Relaxed surfaces of Nd8Y4Mg4O20BrCl3 (P1)

Miller indices refer to the conventional cell with roughly a = 19.1 Å, b = 5.6 Å, c = 5.6 Å, alpha = 90.0°, beta = 91.4°, gamma = 90.0°. A slab's termination, or an adsorbate's site, needn't be the most stable one. Unless it was free, the lattice is the bulk crystal's, which may come from another functional.

A (100) slab (1 Br, 3 Cl, 4 Mg, 8 Nd, 20 O and 4 Y atoms), relaxed in r2SCAN+rVV10 with the first 20 atoms held:
40
Lattice="5.5676 0 0 0.0002 5.5614 0 0 0 32.7307" pbc="T T F"
O 1.223 2.608 13.18
O 1.56 5.389 13.18
O 4.383 0.207 13.534
Mg 2.791 1.388 13.528
O 3.968 2.988 13.533
Mg 5.56 4.169 13.528
Nd 0.084 1.502 15.027
Nd 2.699 4.282 15.026
O 2.434 1.258 15.539
O 0.349 4.038 15.539
O 5.219 1.52 17.308
O 3.132 4.302 17.308
Nd 2.867 1.281 17.828
Nd 5.483 4.063 17.828
Mg 0.007 1.394 19.322
O 1.594 2.579 19.31
Mg 2.776 4.174 19.323
O 1.189 5.361 19.309
O 4.011 0.17 19.663
O 4.341 2.951 19.663
Br 5.548 1.152 7.584
Cl 2.827 3.934 7.818
Nd 2.822 1.15 9.243
Nd 5.519 3.931 9.243
O 1.403 2.551 10.394
O 1.367 5.338 10.395
O 4.177 2.528 10.558
O 4.171 5.314 10.559
Y 0.083 1.167 11.58
Y 2.693 3.947 11.57
Y 2.871 1.613 21.27
Y 5.48 4.394 21.27
O 1.394 0.249 22.285
O 1.39 3.03 22.285
O 4.193 0.226 22.451
O 4.158 3.007 22.451
Nd 0.045 1.63 23.602
Nd 2.738 4.41 23.602
Cl 2.738 1.627 25.044
Cl 0.046 4.407 25.044
